Relaxed structures: I4/mmm TiGa3(001) on Fm-3m YN(100)

4 cells of TiGa3(001) on 5 of YN(100), with [010] along [01-3]; the film is strained by +3.0% and +3.0% in the plane and −1.8% along its normal. The learned potential PET-MAD placed the film on the substrate, for up to three pairs of terminations. DFT then relaxed up to 6 Å on each side of the interface, with the rest of the substrate held and the rest of the film rigid, and the same atoms of each slab alone.

The interface (36 Ga, 50 N, 12 Ti and 50 Y atoms), relaxed in r2SCAN+rVV10:
148
Lattice="3.4554 6.9108 0 -6.9108 3.4554 0 0 0 50.4" pbc="T T F"
Y -1.728 1.726 7.615
Y -5.183 5.181 7.615
Y -1.728 5.181 7.615
Y 1.728 5.181 7.615
Y -1.728 8.636 7.615
N -3.46 3.452 7.652
N -0.005 3.452 7.652
N -3.46 6.907 7.652
N -0.005 6.907 7.652
N 3.451 6.907 7.652
N -1.733 1.727 9.979
Y -6.907 3.456 9.996
Y -3.452 3.456 9.996
Y 0.003 3.456 9.996
N -5.188 5.182 9.979
N -1.733 5.182 9.979
N 1.723 5.182 9.979
Y -3.452 6.911 9.996
Y 0.003 6.911 9.996
N -1.733 8.638 9.979
N 0 0 12.449
Y -1.728 1.728 12.449
N -3.455 3.455 12.449
N 0 3.455 12.449
Y -5.183 5.183 12.449
Y -1.728 5.183 12.449
Y 1.728 5.183 12.449
N -3.455 6.911 12.449
N 0 6.911 12.449
Y -1.728 8.639 12.449
Y 0 0 14.893
N -1.728 1.728 14.893
Y -3.455 3.455 14.893
Y 0 3.455 14.893
N -5.183 5.183 14.893
N -1.728 5.183 14.893
N 1.728 5.183 14.893
Y -3.455 6.911 14.893
Y 0 6.911 14.893
N -1.728 8.639 14.893
N 0 0 17.336
Y -1.728 1.728 17.336
N -3.455 3.455 17.336
N 0 3.455 17.336
Y -5.183 5.183 17.336
Y -1.728 5.183 17.336
Y 1.728 5.183 17.336
N -3.455 6.911 17.336
N 0 6.911 17.336
Y -1.728 8.639 17.336
Y 0 0 19.779
N -1.728 1.728 19.779
Y -3.455 3.455 19.779
Y 0 3.455 19.779
N -5.183 5.183 19.779
N -1.728 5.183 19.779
N 1.728 5.183 19.779
Y -3.455 6.911 19.779
Y 0 6.911 19.779
N -1.728 8.639 19.779
N 0 0 22.223
Y -1.728 1.728 22.223
N -3.455 3.455 22.223
N 0 3.455 22.223
Y -5.183 5.183 22.223
Y -1.728 5.183 22.223
Y 1.728 5.183 22.223
N -3.455 6.911 22.223
N 0 6.911 22.223
Y -1.728 8.639 22.223
Y 0 0 24.666
N -1.728 1.728 24.666
Y -3.455 3.455 24.666
Y 0 3.455 24.666
N -5.183 5.183 24.666
N -1.728 5.183 24.666
N 1.728 5.183 24.666
Y -3.455 6.911 24.666
Y 0 6.911 24.666
N -1.728 8.639 24.666
Y -1.727 1.754 27.1
N -3.439 3.502 27.116
N 0.003 3.495 27.148
Y -5.18 5.178 27.098
Y -1.692 5.177 27.071
Y 1.722 5.171 27.071
N -3.443 6.886 27.124
N 0.035 6.885 27.148
N 3.42 6.881 27.11
Y -1.721 8.642 27.081
N -1.721 8.644 29.34
N -1.804 1.842 29.434
N -5.3 5.087 29.433
Y -3.528 3.49 29.549
Y -3.386 6.857 29.458
Y 0.083 7.054 29.541
Y -3.461 10.345 29.472
Y -0.012 3.363 29.607
N 1.867 5.013 29.833
N -1.589 5.327 29.849
Ga -1.848 8.645 31.441
Ti 2.152 4.732 31.78
Ti -1.381 5.668 31.787
Ti -6.19 4.279 32.338
Ga -3.83 5.316 32.308
Ti -2.796 2.597 32.375
Ga 1.419 7.046 32.403
Ga -0.176 3.412 32.538
Ga -4.569 3.367 34.322
Ga 0.626 5.215 34.325
Ga -2.805 6.918 34.263
Ga -0.305 7.79 34.32
Ga -3.656 9.453 34.264
Ga -1.083 1.678 34.434
Ga -2.028 4.289 34.363
Ga -5.395 5.978 34.394
Ga -1.116 6.012 36.44
Ga -4.557 7.749 36.423
Ga -2.845 2.556 36.527
Ti -0.233 3.436 36.52
Ga -6.291 4.265 36.519
Ti -3.701 5.156 36.495
Ti 1.475 6.865 36.492
Ti -1.986 8.591 36.474
Ga -1.105 1.707 38.653
Ga -4.561 3.435 38.653
Ga -1.968 4.299 38.653
Ga 0.622 5.162 38.653
Ga -5.424 6.026 38.653
Ga -2.833 6.89 38.653
Ga -0.241 7.754 38.653
Ga -3.696 9.482 38.653
Ti -2.837 2.565 40.725
Ti -6.293 4.293 40.725
Ti -1.109 6.02 40.725
Ti -4.565 7.748 40.725
Ga -0.243 3.431 40.79
Ga -3.699 5.159 40.79
Ga 1.484 6.886 40.79
Ga -1.971 8.614 40.79
Ga -1.109 1.712 42.89
Ga -4.565 3.44 42.89
Ga -1.97 4.3 42.891
Ga 0.618 5.168 42.89
Ga -5.425 6.027 42.891
Ga -2.837 6.895 42.89
Ga -0.242 7.755 42.891
Ga -3.698 9.483 42.891

The strained slab of I4/mmm TiGa3(001) alone (36 Ga and 12 Ti atoms), relaxed in r2SCAN+rVV10:
48
Lattice="3.4554 6.9108 0 -6.9108 3.4554 0 0 0 25.6" pbc="T T F"
Ga -0.228 3.435 7.432
Ga -3.683 5.161 7.436
Ga 1.5 6.888 7.436
Ga -1.955 8.618 7.433
Ti -2.819 2.57 7.732
Ti -6.275 4.299 7.732
Ti -1.092 6.026 7.732
Ti -4.547 7.753 7.732
Ga -1.091 1.708 9.734
Ga -4.547 3.436 9.734
Ga -1.955 4.299 9.734
Ga 0.636 5.164 9.734
Ga -5.41 6.027 9.734
Ga -2.819 6.891 9.734
Ga -0.227 7.755 9.734
Ga -3.683 9.482 9.734
Ga -2.82 2.571 11.864
Ga -6.275 4.299 11.864
Ti -3.684 5.162 11.949
Ga -1.092 6.027 11.864
Ti 1.499 6.89 11.949
Ga -4.547 7.754 11.864
Ti -0.228 3.435 11.952
Ti -1.956 8.618 11.952
Ga -1.091 1.709 14.072
Ga -4.546 3.437 14.072
Ga -1.954 4.301 14.073
Ga 0.637 5.164 14.072
Ga -5.41 6.028 14.073
Ga -2.819 6.892 14.072
Ga -0.226 7.756 14.073
Ga -3.682 9.484 14.073
Ti -2.823 2.567 16.145
Ti -6.278 4.295 16.145
Ti -1.095 6.022 16.145
Ti -4.551 7.75 16.145
Ga -0.229 3.433 16.209
Ga -3.684 5.161 16.209
Ga 1.499 6.888 16.209
Ga -1.957 8.616 16.209
Ga -1.095 1.714 18.309
Ga -4.551 3.442 18.309
Ga -1.956 4.302 18.311
Ga 0.633 5.169 18.309
Ga -5.411 6.029 18.311
Ga -2.823 6.897 18.309
Ga -0.228 7.757 18.311
Ga -3.683 9.485 18.311

The interface (36 Ga, 50 N, 12 Ti and 50 Y atoms), relaxed in r2SCAN+rVV10:
148
Lattice="3.4554 6.9108 0 -6.9108 3.4554 0 0 0 50.4" pbc="T T F"
Y -1.728 1.726 7.589
N -3.46 3.452 7.626
N -0.005 3.452 7.626
Y -5.183 5.181 7.589
Y -1.728 5.181 7.589
Y 1.728 5.181 7.589
N -3.46 6.907 7.626
N -0.005 6.907 7.626
N 3.451 6.907 7.626
Y -1.728 8.636 7.589
N -1.733 1.727 9.953
Y -6.907 3.456 9.97
Y -3.452 3.456 9.97
Y 0.003 3.456 9.97
N -5.188 5.182 9.953
N -1.733 5.182 9.953
N 1.723 5.182 9.953
Y -3.452 6.911 9.97
Y 0.003 6.911 9.97
N -1.733 8.638 9.953
N 0 0 12.423
Y -1.728 1.728 12.423
N -3.455 3.455 12.423
N 0 3.455 12.423
Y -5.183 5.183 12.423
Y -1.728 5.183 12.423
Y 1.728 5.183 12.423
N -3.455 6.911 12.423
N 0 6.911 12.423
Y -1.728 8.639 12.423
Y 0 0 14.867
N -1.728 1.728 14.867
Y -3.455 3.455 14.867
Y 0 3.455 14.867
N -5.183 5.183 14.867
N -1.728 5.183 14.867
N 1.728 5.183 14.867
Y -3.455 6.911 14.867
Y 0 6.911 14.867
N -1.728 8.639 14.867
N 0 0 17.31
Y -1.728 1.728 17.31
N -3.455 3.455 17.31
N 0 3.455 17.31
Y -5.183 5.183 17.31
Y -1.728 5.183 17.31
Y 1.728 5.183 17.31
N -3.455 6.911 17.31
N 0 6.911 17.31
Y -1.728 8.639 17.31
Y 0 0 19.753
N -1.728 1.728 19.753
Y -3.455 3.455 19.753
Y 0 3.455 19.753
N -5.183 5.183 19.753
N -1.728 5.183 19.753
N 1.728 5.183 19.753
Y -3.455 6.911 19.753
Y 0 6.911 19.753
N -1.728 8.639 19.753
N 0 0 22.197
Y -1.728 1.728 22.197
N -3.455 3.455 22.197
N 0 3.455 22.197
Y -5.183 5.183 22.197
Y -1.728 5.183 22.197
Y 1.728 5.183 22.197
N -3.455 6.911 22.197
N 0 6.911 22.197
Y -1.728 8.639 22.197
Y 0 0 24.64
N -1.728 1.728 24.64
Y -3.455 3.455 24.64
Y 0 3.455 24.64
N -5.183 5.183 24.64
N -1.728 5.183 24.64
N 1.728 5.183 24.64
Y -3.455 6.911 24.64
Y 0 6.911 24.64
N -1.728 8.639 24.64
Y -1.726 8.638 27.038
N -0.008 0.014 27.099
Y -1.716 1.727 27.079
N -3.442 3.464 27.1
N -0.001 3.457 27.107
Y -5.182 5.195 27.079
Y -1.729 5.173 27.078
Y 1.716 5.185 27.078
N -3.467 6.904 27.099
N 0.007 6.899 27.101
N -1.726 8.643 29.299
N -1.678 1.7 29.513
Y -3.512 3.425 29.492
Y -0.003 3.46 29.514
N -1.76 5.139 29.513
N -5.155 5.237 29.508
N 1.68 5.216 29.508
Y -3.399 6.94 29.488
Y -0.029 6.967 29.494
Y -3.424 10.311 29.487
Ga -1.495 1.864 31.603
Ga -1.597 4.978 31.6
Ga 1.534 5.033 31.59
Ga -5.338 5.406 31.592
Ga -4.169 3.278 32.37
Ga -2.735 7.155 32.361
Ga -0.217 7.671 32.362
Ga -3.249 9.692 32.369
Ti 0.001 3.487 33.331
Ti -3.461 5.22 34.083
Ti 1.721 6.948 34.083
Ga -2.499 2.65 34.322
Ga -6.072 4.448 34.329
Ga -0.846 5.988 34.31
Ga -4.415 7.79 34.318
Ti -1.731 8.675 34.336
Ga -4.319 3.511 36.324
Ga -2.599 6.926 36.32
Ga 0.015 7.806 36.321
Ga -3.48 9.541 36.322
Ga -0.876 1.733 36.36
Ga -1.763 4.365 36.356
Ga 0.867 5.251 36.355
Ga -5.156 6.077 36.358
Ti -2.597 2.628 38.438
Ti -6.052 4.356 38.438
Ti -0.869 6.084 38.438
Ti -4.324 7.811 38.438
Ga -0.005 3.494 38.511
Ga -3.46 5.221 38.511
Ga 1.723 6.949 38.511
Ga -1.732 8.677 38.511
Ga -0.86 1.761 40.647
Ga -4.316 3.489 40.647
Ga -1.728 4.355 40.647
Ga 0.868 5.217 40.647
Ga -5.184 6.083 40.647
Ga -2.588 6.944 40.647
Ga 0 7.811 40.647
Ga -3.456 9.539 40.647
Ti 0 3.484 42.678
Ti -3.456 5.212 42.678
Ti 1.728 6.94 42.678
Ti -1.728 8.667 42.678
Ga -2.594 2.616 42.862
Ga -6.05 4.344 42.862
Ga -0.866 6.071 42.862
Ga -4.322 7.799 42.862

The strained slab of I4/mmm TiGa3(001) alone (36 Ga and 12 Ti atoms), relaxed in r2SCAN+rVV10:
48
Lattice="3.4554 6.9108 0 -6.9108 3.4554 0 0 0 24" pbc="T T F"
Ga -0.866 1.779 6.654
Ga -4.321 3.506 6.655
Ga -1.73 4.371 6.655
Ga 0.862 5.234 6.655
Ga -5.185 6.099 6.654
Ga -2.593 6.962 6.653
Ga -0.002 7.826 6.654
Ga -3.458 9.554 6.656
Ti -0.003 3.506 8.7
Ti -3.458 5.234 8.7
Ti 1.725 6.961 8.7
Ti -1.731 8.689 8.7
Ga -2.594 2.642 8.779
Ga -6.05 4.37 8.779
Ga -0.867 6.098 8.778
Ga -4.322 7.825 8.779
Ga -0.867 1.778 10.841
Ga -4.322 3.505 10.841
Ga -1.731 4.37 10.841
Ga 0.861 5.233 10.841
Ga -5.186 6.097 10.841
Ga -2.594 6.961 10.841
Ga -0.003 7.825 10.841
Ga -3.459 9.553 10.841
Ti -2.596 2.642 12.964
Ga -0.004 3.507 13.037
Ti -6.051 4.37 12.964
Ga -3.459 5.235 13.037
Ti -0.868 6.098 12.964
Ga 1.724 6.963 13.037
Ti -4.324 7.825 12.964
Ga -1.732 8.691 13.037
Ga -0.859 1.775 15.172
Ga -4.315 3.503 15.172
Ga -1.727 4.369 15.173
Ga 0.868 5.231 15.172
Ga -5.183 6.097 15.173
Ga -2.587 6.958 15.172
Ga 0 7.825 15.173
Ga -3.455 9.553 15.173
Ti 0.001 3.498 17.204
Ti -3.455 5.226 17.204
Ti 1.728 6.954 17.204
Ti -1.727 8.681 17.204
Ga -2.593 2.63 17.388
Ga -6.049 4.358 17.388
Ga -0.866 6.085 17.388
Ga -4.321 7.813 17.388
